Relaxed point defects in BaMgO2 (P3121)

Each is one defect in a periodic cell, named by the atoms that it adds and removes. Nearby atoms may have rearranged, and its site needn't be the most stable one. Unless it was free, the lattice is the bulk crystal's, which may come from another functional.

One interstitial H atom (Ba18HMg18O36, charge +1), loosely relaxed in r2SCAN:
73
Lattice="8.852 5.1107 0 0 10.2214 0 0 0 13.5059" pbc="T T T"
Ba 4.878 8.478 0.005
Ba 7.847 13.589 0.008
O 3.758 10.931 0.211
O 0.835 5.79 0.29
O 6.709 5.811 0.273
Mg 1.707 7.303 1.131
Mg 7.603 7.292 1.134
Mg 4.663 12.394 1.111
O 0.492 2.167 2.004
O 3.44 7.344 2.026
O 6.398 12.373 1.97
Ba 4.962 5.107 2.227
Ba 2.127 10.226 2.223
Ba 7.964 10.198 2.259
O 3.446 2.884 2.508
O 0.488 8.069 2.512
O 6.439 8.004 2.586
Mg 1.72 2.932 3.376
Mg 4.694 8.043 3.414
Mg 7.594 13.129 3.352
O 6.669 4.37 4.218
O 0.897 4.45 4.257
O 3.789 9.525 4.277
Ba 7.929 6.624 4.36
Ba 1.966 6.931 4.458
Ba 4.903 11.976 4.501
O 1.686 1.504 4.762
O 4.614 6.624 4.795
O 7.588 11.726 4.753
Mg 5.47 5.104 5.625
H 6.873 8.71 5.605
Mg 2.518 10.22 5.634
Mg 8.537 10.304 5.589
O 7.501 8.75 6.337
O 4.661 3.583 6.516
O 1.712 8.666 6.511
Ba 2.012 3.359 6.745
Ba 7.808 13.541 6.774
Ba 4.636 8.368 6.862
O 6.756 5.795 6.964
O 3.741 10.898 7.035
O 0.756 5.746 7.092
Mg 1.64 7.256 7.918
Mg 7.551 7.271 7.869
Mg 4.647 12.374 7.901
O 0.433 2.312 8.676
O 3.364 7.233 8.802
O 6.372 12.433 8.773
Ba 4.998 5.087 9.015
Ba 1.984 10.254 9.011
Ba 7.914 10.239 9.087
O 6.315 8.049 9.175
O 3.415 2.922 9.261
O 0.451 8.048 9.27
Mg 1.67 2.961 10.106
Mg 4.617 8.039 10.133
Mg 7.589 13.171 10.158
O 0.789 4.42 11.022
O 6.718 4.452 11.005
O 3.74 9.547 10.962
Ba 1.929 6.871 11.271
Ba 7.807 6.912 11.265
Ba 4.875 11.991 11.264
O 1.618 1.498 11.464
O 4.644 6.648 11.528
O 7.571 11.728 11.522
Mg 5.468 5.123 12.392
Mg 2.498 10.226 12.351
Mg 8.424 10.235 12.422
O 1.688 8.712 13.248
O 4.612 3.616 13.254
O 7.561 8.721 13.272
Ba 1.938 3.327 13.488

One interstitial H atom (Ba18HMg18O36, charge -1), loosely relaxed in r2SCAN:
73
Lattice="8.852 5.1107 0 0 10.2214 0 0 0 13.5059" pbc="T T T"
Ba 1.942 3.341 0.002
Ba 4.898 8.456 0
O 0.853 5.802 0.272
O 6.693 5.829 0.315
O 3.806 10.91 0.252
Mg 1.733 7.319 1.103
Mg 7.602 7.318 1.144
Mg 4.676 12.416 1.11
O 6.42 12.448 1.939
O 0.496 2.205 1.982
O 3.45 7.323 1.998
Ba 4.979 5.105 2.279
Ba 2.124 10.248 2.26
Ba 7.987 10.223 2.269
O 0.515 8.138 2.431
O 3.447 2.9 2.5
O 6.394 8.059 2.536
Mg 7.642 13.207 3.303
Mg 1.718 2.927 3.383
Mg 4.656 8.036 3.407
O 6.687 4.382 4.247
O 0.836 4.404 4.262
O 3.803 9.542 4.28
Ba 7.865 6.817 4.499
Ba 1.888 6.857 4.502
Ba 4.977 11.957 4.538
O 7.784 11.737 4.556
O 1.663 1.457 4.704
O 4.639 6.609 4.775
Mg 2.48 10.189 5.629
Mg 5.468 5.091 5.653
Mg 8.322 10.206 5.664
O 7.72 8.512 6.433
O 4.631 3.545 6.483
O 1.603 8.668 6.456
Ba 1.894 3.283 6.743
H 6.408 10.954 6.729
Ba 4.957 8.544 6.756
Ba 7.767 13.422 6.76
O 0.774 5.777 7.029
O 6.725 5.701 7.058
O 3.568 10.917 7.078
Mg 7.614 7.216 7.883
Mg 1.698 7.272 7.858
Mg 4.677 12.318 7.861
O 3.429 7.305 8.738
O 0.46 2.145 8.809
O 6.297 12.57 8.935
Ba 5.019 5.052 9.006
Ba 2.004 10.195 9.018
Ba 7.877 10.269 8.973
O 3.413 2.917 9.248
O 6.387 8.035 9.231
O 0.477 7.972 9.267
Mg 1.698 2.933 10.133
Mg 4.656 8.04 10.104
Mg 7.633 13.204 10.194
O 0.816 4.425 11.009
O 3.817 9.559 10.976
O 6.804 4.498 11.064
Ba 1.955 6.863 11.232
Ba 4.89 12.026 11.239
Ba 7.842 6.944 11.254
O 1.686 1.517 11.534
O 4.642 6.633 11.507
O 7.597 11.765 11.56
Mg 5.498 5.143 12.404
Mg 2.564 10.227 12.366
Mg 8.437 10.24 12.398
O 4.615 3.631 13.239
O 1.726 8.694 13.191
O 7.572 8.731 13.254
Ba 7.883 13.637 13.497

One interstitial H atom (Ba18HMg18O36, atomic moments summing to 0.4 μB), loosely relaxed in r2SCAN:
73
Lattice="8.852 5.1107 0 0 10.2214 0 0 0 13.5059" pbc="T T T"
Ba 1.94 3.339 0.006
Ba 4.879 8.452 0.028
Ba 7.839 13.538 0.012
O 6.765 5.744 0.223
O 3.774 10.912 0.228
O 0.816 5.782 0.282
Mg 1.693 7.297 1.119
Mg 7.612 7.253 1.074
Mg 4.661 12.383 1.137
O 0.464 2.234 2.009
O 3.408 7.333 2.019
O 6.392 12.349 2.003
Ba 4.942 5.135 2.231
Ba 2.052 10.246 2.22
Ba 7.924 10.161 2.286
O 6.331 7.915 2.398
O 0.46 8.103 2.447
O 3.439 2.859 2.524
Mg 7.601 13.189 3.341
Mg 1.713 2.943 3.397
Mg 4.684 8.078 3.42
O 6.661 4.435 4.187
O 0.879 4.47 4.249
O 3.626 9.511 4.22
Ba 7.821 6.784 4.378
Ba 1.92 6.973 4.44
Ba 4.954 11.902 4.512
O 1.607 1.531 4.789
O 4.567 6.611 4.77
O 7.717 11.876 4.788
Mg 5.438 5.097 5.598
Mg 2.469 10.244 5.628
Mg 8.509 10.325 5.597
H 7.02 8.896 5.768
O 4.66 3.567 6.502
O 1.706 8.702 6.548
O 7.683 8.748 6.555
Ba 1.979 3.358 6.738
Ba 4.694 8.388 6.79
Ba 7.833 13.61 6.778
O 6.692 5.826 6.963
O 3.741 10.9 7.005
O 0.807 5.768 7.075
Mg 7.575 7.245 7.905
Mg 1.663 7.268 7.918
Mg 4.649 12.368 7.882
O 0.459 2.216 8.738
O 6.38 12.393 8.749
O 3.383 7.244 8.81
Ba 4.979 5.084 9.001
Ba 2.025 10.231 9.011
Ba 7.942 10.222 9.059
O 6.344 8.014 9.226
O 3.423 2.895 9.259
O 0.462 8.042 9.28
Mg 1.689 2.932 10.13
Mg 4.637 8.025 10.147
Mg 7.586 13.142 10.138
O 0.821 4.419 11.012
O 6.686 4.412 10.968
O 3.764 9.543 10.966
Ba 1.931 6.869 11.262
Ba 7.827 6.859 11.253
Ba 4.879 11.989 11.268
O 1.654 1.501 11.509
O 4.629 6.622 11.54
O 7.567 11.71 11.513
Mg 5.476 5.093 12.378
Mg 2.522 10.211 12.361
Mg 8.425 10.214 12.401
O 1.685 8.696 13.221
O 7.574 8.684 13.219
O 4.622 3.597 13.266

One interstitial Li atom (Ba18LiMg18O36, charge -1), loosely relaxed in r2SCAN:
73
Lattice="8.852 5.1107 0 0 10.2214 0 0 0 13.5059" pbc="T T T"
Ba 1.863 3.289 0.011
Ba 4.824 8.387 0.024
O 0.555 5.844 0.235
O 3.625 10.858 0.29
O 6.582 5.574 0.457
Li 6.061 3.864 0.917
Mg 1.774 7.137 1.127
Mg 7.555 7.152 1.148
Mg 4.57 12.265 1.169
O 6.344 12.593 1.942
O 0.416 2.219 2.066
O 3.351 7.536 2.212
Ba 7.898 10.226 2.237
Ba 2.018 10.17 2.285
O 0.46 7.996 2.431
O 3.404 2.86 2.539
Ba 4.631 5.279 2.494
O 6.344 8.004 2.499
Mg 7.587 13.239 3.318
Mg 1.668 2.947 3.397
Mg 4.681 8.193 3.471
O 0.859 4.491 4.245
O 6.679 4.455 4.276
O 3.823 9.668 4.343
Ba 7.826 6.877 4.481
Ba 1.878 6.978 4.519
Ba 4.909 12.067 4.539
O 7.589 11.785 4.699
O 1.633 1.561 4.812
O 4.616 6.707 4.822
Mg 8.42 10.268 5.591
Mg 5.468 5.174 5.672
Mg 2.516 10.302 5.674
O 7.581 8.744 6.443
O 4.603 3.658 6.503
O 1.686 8.76 6.513
Ba 1.936 3.411 6.749
Ba 7.863 13.597 6.721
Ba 4.899 8.538 6.788
O 6.75 5.812 7.027
O 0.787 5.861 6.997
O 3.749 10.97 7.063
Mg 7.633 7.329 7.832
Mg 1.716 7.318 7.883
Mg 4.639 12.462 7.892
O 0.502 2.234 8.714
O 3.459 7.323 8.739
O 6.4 12.472 8.678
Ba 5.047 5.141 9.016
Ba 2.036 10.229 9.027
Ba 7.954 10.248 8.984
O 6.415 8.082 9.193
O 3.455 3.006 9.276
O 0.51 8.047 9.267
Mg 1.717 2.938 10.115
Mg 4.707 8.087 10.099
Mg 7.608 13.147 10.073
O 0.775 4.364 11.011
O 6.736 4.363 11.049
O 3.799 9.539 10.981
Ba 2.062 6.71 11.226
Ba 7.834 6.835 11.191
Ba 4.895 11.96 11.261
O 1.71 1.469 11.425
O 4.813 6.63 11.401
O 7.571 11.649 11.365
Mg 8.304 10.13 12.343
Mg 2.499 10.173 12.349
Mg 5.412 5.074 12.396
O 1.859 8.525 13.181
O 7.594 8.514 13.204
O 4.712 3.449 13.276
Ba 8.179 13.399 13.265

One interstitial Li atom (Ba18LiMg18O36, atomic moments summing to 0.3 μB), relaxed in r2SCAN:
73
Lattice="8.852 5.1107 0 0 10.2214 0 0 0 13.5059" pbc="T T T"
Ba 1.883 3.341 0.013
Ba 4.819 8.364 0.024
O 0.585 5.85 0.246
O 3.718 10.831 0.291
O 6.635 5.575 0.458
Li 6.069 3.871 0.924
Mg 1.758 7.176 1.123
Mg 7.546 7.189 1.144
Mg 4.56 12.298 1.165
O 6.35 12.557 1.907
O 0.43 2.182 2.018
O 3.334 7.516 2.212
Ba 7.895 10.235 2.241
Ba 2.038 10.171 2.283
O 0.451 8.034 2.431
O 3.394 2.886 2.532
Ba 4.629 5.277 2.487
O 6.335 8.022 2.501
Mg 7.573 13.226 3.307
Mg 1.654 2.926 3.383
Mg 4.667 8.176 3.471
O 0.852 4.491 4.202
O 6.648 4.439 4.255
O 3.816 9.664 4.327
Ba 7.81 6.865 4.479
Ba 1.862 6.985 4.52
Ba 4.887 12.078 4.552
O 7.573 11.769 4.689
O 1.616 1.546 4.801
O 4.603 6.689 4.816
Mg 8.424 10.255 5.578
Mg 5.464 5.166 5.676
Mg 2.515 10.298 5.674
O 7.589 8.733 6.438
O 4.594 3.659 6.517
O 1.675 8.765 6.518
Ba 7.852 13.582 6.721
Ba 1.93 3.397 6.753
Ba 4.896 8.53 6.788
O 6.758 5.804 7.019
O 0.793 5.853 6.981
O 3.748 10.969 7.059
Mg 7.632 7.323 7.833
Mg 1.715 7.31 7.878
Mg 4.632 12.456 7.904
O 0.497 2.219 8.732
O 3.455 7.311 8.743
O 6.397 12.458 8.689
Ba 5.054 5.136 9.013
Ba 2.039 10.22 9.027
Ba 7.973 10.24 8.979
O 6.412 8.083 9.192
O 3.455 2.986 9.307
O 0.515 8.016 9.285
Mg 1.711 2.913 10.138
Mg 4.704 8.081 10.097
Mg 7.609 13.132 10.079
O 0.806 4.373 11.021
O 6.766 4.371 11.047
O 3.815 9.547 10.976
Ba 2.072 6.726 11.221
Ba 7.809 6.863 11.189
Ba 4.908 11.979 11.26
O 4.811 6.622 11.406
O 7.554 11.639 11.397
O 1.668 1.46 11.494
Mg 8.339 10.137 12.346
Mg 5.446 5.083 12.399
Mg 2.55 10.185 12.357
O 1.838 8.575 13.18
O 7.547 8.569 13.209
O 4.706 3.482 13.277
Ba 8.174 13.424 13.255

One interstitial Li atom (Ba36LiMg36O72, charge +1), relaxed in r2SCAN:
145
Lattice="11.8026 0 -6.7529 -5.9013 10.2214 -6.7529 5.9013 10.2214 6.7529" pbc="T T T"
O 6.468 12.289 -11.734
Ba 2.111 10.238 -11.265
O 6.383 8.026 -10.926
Mg 7.582 13.132 -10.213
Mg 4.647 8.052 -10.095
O 3.759 9.554 -9.266
O 6.662 14.614 -9.347
Ba 7.83 6.883 -8.98
Ba 4.898 11.987 -8.988
O 7.578 11.734 -8.796
O 4.599 6.638 -8.708
O 1.7 11.749 -8.743
Mg 2.538 10.238 -7.871
Mg -3.324 10.278 -7.85
Mg 8.432 10.255 -7.86
Mg 5.472 15.339 -7.91
Mg 5.432 5.138 -7.835
O 10.44 3.685 -7.011
O 1.706 8.731 -6.99
O 7.582 8.735 -7.012
O 4.646 13.835 -7.016
O 10.573 13.856 -6.988
Ba -0.928 8.476 -6.762
Ba 10.787 8.491 -6.765
Ba 7.858 13.586 -6.775
Ba 10.651 18.453 -6.758
Ba 7.788 3.424 -6.728
Ba 4.893 8.476 -6.733
Ba 1.963 13.586 -6.744
O 6.693 5.838 -6.466
O -2.032 10.892 -6.495
O 3.789 10.935 -6.5
O 9.653 10.966 -6.48
O 6.729 16.054 -6.538
Mg 10.552 2.266 -5.652
Mg 1.731 7.299 -5.62
Mg 7.594 7.33 -5.612
Mg -1.214 12.415 -5.626
Mg 4.679 12.417 -5.626
Mg 10.563 12.431 -5.602
Mg 7.589 17.52 -5.604
O -2.481 7.452 -4.805
O 6.417 12.455 -4.772
O 3.45 17.561 -4.776
O 6.399 2.186 -4.747
O 3.449 7.315 -4.741
O 9.329 7.36 -4.75
O 12.289 12.447 -4.723
O 0.506 12.459 -4.735
O 9.302 17.49 -4.692
Ba 4.973 5.117 -4.469
Ba -0.899 5.177 -4.513
Ba 10.845 5.187 -4.523
Ba 2.06 10.255 -4.498
Ba 7.958 10.257 -4.484
Ba -0.864 15.348 -4.511
Ba 10.924 15.344 -4.471
Ba 4.997 15.352 -4.514
Ba -3.713 10.204 -4.409
O 9.355 2.89 -4.251
O 0.494 8.036 -4.252
O -2.457 13.15 -4.263
O 3.417 2.846 -4.152
O 6.389 8.068 -4.225
O 12.287 8.057 -4.241
O 3.462 13.154 -4.244
O 9.359 13.178 -4.215
O 6.384 18.314 -4.243
Mg 7.623 2.944 -3.376
Mg -1.234 8.081 -3.377
Mg 4.659 8.068 -3.362
Mg 10.556 8.093 -3.373
Mg 1.736 13.196 -3.365
Mg 7.616 13.193 -3.37
Mg 13.5 13.192 -3.354
Mg 4.646 18.295 -3.382
Mg 1.673 2.908 -3.293
O 6.747 4.448 -2.529
O 0.812 4.453 -2.501
O 3.761 9.556 -2.502
O 9.692 9.579 -2.489
O 12.586 14.649 -2.456
O 0.875 14.708 -2.511
O 6.709 14.677 -2.519
O 3.71 19.759 -2.5
O -2.058 9.566 -2.442
Ba 1.935 6.923 -2.251
Ba 13.711 6.884 -2.286
Ba 4.96 1.755 -2.23
Ba 7.849 6.911 -2.246
Ba -0.985 12.03 -2.235
Ba 4.9 12.012 -2.244
Ba 10.803 12.024 -2.218
Ba 7.842 17.113 -2.245
Ba 1.931 17.171 -2.239
O -1.325 16.795 -2.06
O -1.294 6.641 -2.029
O 4.626 6.632 -1.985
O 10.543 6.654 -2.004
O 1.692 11.79 -1.967
O 7.588 11.774 -1.975
O 4.608 16.877 -1.993
O 13.579 11.786 -1.941
O 1.506 1.535 -1.773
Mg -0.411 15.347 -1.153
Mg -0.45 5.148 -1.135
Mg 5.506 5.127 -1.134
Mg 14.451 10.246 -1.126
Mg 2.526 10.263 -1.116
Mg 8.428 10.252 -1.116
Mg 5.471 15.362 -1.136
O 4.677 3.602 -0.273
O 1.662 8.755 -0.259
O 4.642 13.849 -0.259
O 7.574 8.744 -0.248
O 13.599 8.757 -0.208
O 10.508 13.843 -0.19
O 1.42 19.259 -0.136
Li 0.338 0.598 0.025
Ba 2.02 3.499 0.001
Ba 4.888 8.477 -0.003
Ba 10.817 8.492 0.001
Ba 1.946 13.629 0.014
Ba 7.825 13.585 0.034
O 15.95 10.861 0.148
O 6.756 5.81 0.24
O 0.794 16.174 0.202
O 0.773 5.854 0.255
O 3.772 10.937 0.274
O 9.667 10.919 0.281
O 6.72 16.049 0.255
Mg 1.691 7.327 1.115
Mg 7.618 7.301 1.116
Mg 4.645 12.44 1.122
Mg 1.652 17.653 1.128
Mg 10.543 12.394 1.176
O 3.432 7.295 1.952
O 6.357 12.429 2.05
Ba 2.035 10.247 2.242
Ba 7.923 10.225 2.237
O 6.389 8.002 2.507
O 3.395 13.239 2.46
Mg 4.639 8.039 3.341
O 3.759 9.534 4.179
Ba 4.786 12.1 4.419

One interstitial Zn atom (Ba18Mg18O36Zn, charge +2), relaxed in r2SCAN:
73
Lattice="8.852 5.1107 0 0 10.2214 0 0 0 13.5059" pbc="T T T"
O 7.244 5.76 0.098
O 0.792 5.988 0.185
O 3.882 10.943 0.219
Mg 1.648 7.436 1.138
Mg 7.625 7.407 1.103
Mg 4.651 12.437 1.155
O 0.627 1.973 1.629
O 3.435 7.444 1.914
O 6.345 12.421 2.077
Ba 5.063 5.125 2.295
Ba 7.894 10.288 2.269
Ba 2.248 10.149 2.391
O 3.42 3.005 2.478
O 6.42 7.939 2.497
O 0.479 8.029 2.573
Mg 1.672 2.857 3.275
Mg 4.683 8.025 3.379
Mg 7.603 13.166 3.427
O 0.704 4.302 4.116
O 6.656 4.386 4.294
O 3.895 9.527 4.306
Ba 1.93 6.788 4.502
Ba 7.825 6.813 4.557
Ba 4.897 12.04 4.56
O 1.666 1.428 4.65
O 4.601 6.568 4.704
O 7.569 11.704 4.768
Mg 2.536 10.184 5.614
Mg 8.413 10.163 5.578
Mg 5.412 5.093 5.667
O 1.688 8.668 6.464
O 7.607 8.657 6.477
O 4.537 3.612 6.569
Ba 1.887 3.257 6.745
Ba 4.885 8.45 6.747
Ba 7.833 13.56 6.747
O 0.871 5.728 6.923
O 6.673 5.791 7.025
O 3.701 10.913 7.016
Mg 1.714 7.228 7.824
Mg 7.562 7.282 7.878
Mg 4.604 12.363 7.915
O 6.36 12.397 8.725
O 0.415 2.153 8.839
O 3.395 7.264 8.788
Ba 1.996 10.177 8.936
Ba 7.986 10.255 8.932
Ba 4.923 5.064 8.989
O 0.478 7.953 9.197
O 6.314 8.129 9.186
O 3.384 2.758 9.376
Mg 4.619 8.061 10.113
Mg 7.609 13.163 10.064
Mg 1.648 2.871 10.217
O 6.72 4.425 10.914
O 0.901 4.457 11.016
O 3.683 9.528 10.991
Ba 7.676 7.015 11.101
Ba 1.914 6.944 11.198
Ba 4.973 11.977 11.224
O 7.596 11.703 11.416
O 4.74 6.692 11.58
O 1.408 1.52 11.86
Mg 8.453 10.241 12.337
Mg 5.63 5.142 12.354
Mg 2.62 10.3 12.385
O 4.802 3.677 13.308
O 7.545 8.825 13.273
O 1.387 9.139 13.389
Zn 0.416 0.691 13.499
Ba 2.101 3.625 13.498
Ba 4.942 8.549 13.499
Ba 7.691 13.311 13.5

One interstitial Zn atom (Ba18Mg18O36Zn), loosely relaxed in r2SCAN:
73
Lattice="8.852 5.1107 0 0 10.2214 0 0 0 13.5059" pbc="T T T"
O 6.653 5.738 0.284
O 0.776 5.792 0.268
Zn 6.022 10.909 0.353
O 3.735 10.951 0.399
Mg 7.613 7.21 1.135
Mg 1.677 7.266 1.135
Mg 4.442 12.595 1.2
O 6.247 12.447 2.001
O 0.454 2.167 2.094
O 3.386 7.307 2.057
Ba 5.012 5.16 2.315
Ba 2.017 10.183 2.309
Ba 8.112 10.126 2.379
O 0.44 7.988 2.502
O 6.376 8.007 2.477
O 3.387 3.068 2.631
Mg 4.661 8.075 3.381
Mg 7.561 13.125 3.359
Mg 1.68 2.913 3.455
O 6.727 4.403 4.265
O 3.77 9.547 4.253
O 0.846 4.404 4.355
Ba 1.953 6.867 4.528
Ba 7.815 6.869 4.531
Ba 4.862 11.983 4.51
O 7.559 11.691 4.733
O 1.649 1.482 4.807
O 4.653 6.636 4.76
Mg 5.471 5.11 5.638
Mg 2.533 10.215 5.652
Mg 8.41 10.226 5.684
O 4.597 3.608 6.473
O 1.689 8.685 6.459
O 7.563 8.697 6.506
Ba 7.869 13.576 6.726
Ba 1.925 3.35 6.783
Ba 4.902 8.458 6.762
O 6.719 5.78 7.024
O 3.789 10.896 7.024
O 0.783 5.811 7.065
Mg 1.694 7.314 7.878
Mg 7.599 7.277 7.885
Mg 4.647 12.418 7.852
O 3.421 7.337 8.75
O 6.382 12.442 8.706
O 0.475 2.177 8.763
Ba 4.972 5.129 8.988
Ba 2.096 10.23 9.036
Ba 7.927 10.205 9.044
O 3.417 2.931 9.229
O 0.493 8.138 9.213
O 6.376 8.001 9.266
Mg 1.7 2.932 10.132
Mg 4.649 8.032 10.144
Mg 7.619 13.191 10.06
O 0.815 4.408 11.017
O 6.673 4.368 11.005
O 3.845 9.538 11.055
Ba 7.859 6.799 11.211
Ba 1.855 6.865 11.228
Ba 4.891 12.053 11.169
O 7.738 11.763 11.374
O 1.733 1.477 11.493
O 4.594 6.547 11.459
Mg 5.435 5.063 12.375
Mg 2.592 10.22 12.425
Mg 8.315 10.196 12.413
O 4.491 3.615 13.212
O 7.812 8.451 13.167
O 1.718 8.697 13.267
Ba 1.792 3.324 13.486
Ba 4.829 8.182 13.477
Ba 7.874 13.554 13.459

One interstitial Zn atom (Ba18Mg18O36Zn, charge +1, atomic moments summing to 0.7 μB), loosely relaxed in r2SCAN:
73
Lattice="8.852 5.1107 0 0 10.2214 0 0 0 13.5059" pbc="T T T"
O 0.792 5.825 0.257
O 6.654 5.794 0.267
O 3.993 10.903 0.322
Zn 6.036 10.91 0.374
Mg 1.683 7.289 1.148
Mg 7.593 7.257 1.148
Mg 4.483 12.615 1.179
O 6.327 12.301 1.84
O 0.477 2.215 2.034
O 3.389 7.314 2.064
Ba 4.97 5.18 2.312
Ba 2.047 10.192 2.312
Ba 8.154 10.099 2.394
O 0.442 8.039 2.492
O 6.38 8.008 2.519
O 3.417 2.995 2.618
Mg 7.558 13.085 3.325
Mg 1.697 2.901 3.449
Mg 4.658 8.074 3.402
O 6.659 4.34 4.201
O 0.874 4.401 4.344
O 3.743 9.531 4.269
Ba 7.827 6.816 4.544
Ba 1.952 6.889 4.546
Ba 4.868 11.97 4.552
O 7.557 11.652 4.691
O 1.642 1.462 4.784
O 4.646 6.619 4.762
Mg 5.458 5.078 5.619
Mg 2.504 10.203 5.665
Mg 8.414 10.201 5.669
O 4.596 3.59 6.487
O 1.646 8.693 6.501
O 7.569 8.676 6.506
Ba 7.832 13.536 6.728
Ba 1.913 3.344 6.786
Ba 4.885 8.448 6.772
O 6.736 5.759 6.981
O 3.769 10.898 7.022
O 0.761 5.809 7.055
Mg 7.608 7.248 7.879
Mg 1.678 7.291 7.895
Mg 4.632 12.409 7.869
O 3.414 7.317 8.748
O 6.363 12.423 8.742
O 0.468 2.16 8.791
Ba 4.992 5.129 8.974
Ba 2.061 10.207 9.017
Ba 7.913 10.196 9.026
O 3.401 2.944 9.235
O 6.377 7.973 9.251
O 0.481 8.054 9.275
Mg 1.69 2.937 10.144
Mg 4.65 8.032 10.121
Mg 7.595 13.173 10.101
O 0.776 4.409 11.03
O 6.714 4.414 11.01
O 3.836 9.54 11.018
Ba 4.854 12.073 11.141
Ba 1.901 6.852 11.228
Ba 7.84 6.874 11.229
O 4.587 6.556 11.453
O 7.588 11.779 11.504
O 1.757 1.517 11.556
Mg 5.444 5.079 12.362
Mg 2.637 10.229 12.406
Mg 8.353 10.237 12.404
O 4.49 3.649 13.223
O 7.614 8.634 13.244
O 1.776 8.736 13.291
Ba 7.94 13.658 13.446
Ba 1.824 3.401 13.481
Ba 4.806 8.153 13.471

One interstitial Na atom (Ba18Mg18NaO36, charge -1), relaxed in r2SCAN:
73
Lattice="8.852 5.1107 0 0 10.2214 0 0 0 13.5059" pbc="T T T"
O 3.696 10.851 0.221
O 0.475 5.864 0.28
O 6.673 5.672 0.414
Mg 1.632 7.235 1.106
Mg 7.511 7.31 1.073
Mg 4.625 12.316 1.089
O 0.338 2.013 2.056
O 6.29 12.385 2.074
Ba 4.712 5.126 2.201
Na 8.08 5.056 2.204
O 3.283 7.514 2.156
Ba 2.246 10.156 2.245
Ba 7.808 10.205 2.237
O 3.33 2.806 2.434
O 6.325 8.013 2.482
O 0.361 8.143 2.475
Mg 1.612 2.873 3.339
Mg 4.648 8.078 3.429
Mg 7.526 13.076 3.422
O 6.785 4.511 4.136
O 0.738 4.394 4.201
O 3.836 9.581 4.339
Ba 1.895 6.896 4.484
Ba 4.826 12.01 4.495
Ba 7.794 7.005 4.574
O 1.652 1.516 4.776
O 4.594 6.633 4.767
O 7.524 11.734 4.81
Mg 5.489 5.122 5.57
Mg 8.409 10.232 5.624
Mg 2.494 10.236 5.652
O 4.647 3.604 6.432
O 1.68 8.69 6.477
O 7.556 8.744 6.502
Ba 1.95 3.364 6.742
Ba 7.854 13.604 6.747
Ba 4.863 8.491 6.771
O 0.833 5.795 6.973
O 6.722 5.821 6.974
O 3.714 10.933 7.045
Mg 4.643 12.427 7.846
Mg 1.709 7.273 7.868
Mg 7.596 7.31 7.867
O 0.479 2.213 8.715
O 3.442 7.299 8.727
O 6.379 12.465 8.678
Ba 5.019 5.117 9.01
Ba 2.008 10.211 9.012
Ba 7.951 10.246 8.98
O 3.421 2.982 9.204
O 0.467 8.022 9.214
O 6.39 8.085 9.211
Mg 1.697 2.957 10.094
Mg 4.672 8.063 10.091
Mg 7.586 13.148 10.079
O 0.798 4.409 11.003
O 6.721 4.372 11.032
O 3.688 9.466 10.989
Ba 7.815 6.815 11.214
Ba 4.826 11.922 11.203
Ba 1.995 6.809 11.272
O 1.714 1.511 11.426
O 4.809 6.616 11.392
O 7.518 11.644 11.352
Mg 8.309 10.164 12.321
Mg 5.421 5.069 12.427
Mg 2.43 10.187 12.359
O 4.691 3.426 13.182
O 1.632 8.638 13.208
O 7.536 8.6 13.156
Ba 7.744 13.335 13.372
Ba 1.885 3.335 13.473
Ba 4.775 8.364 13.462
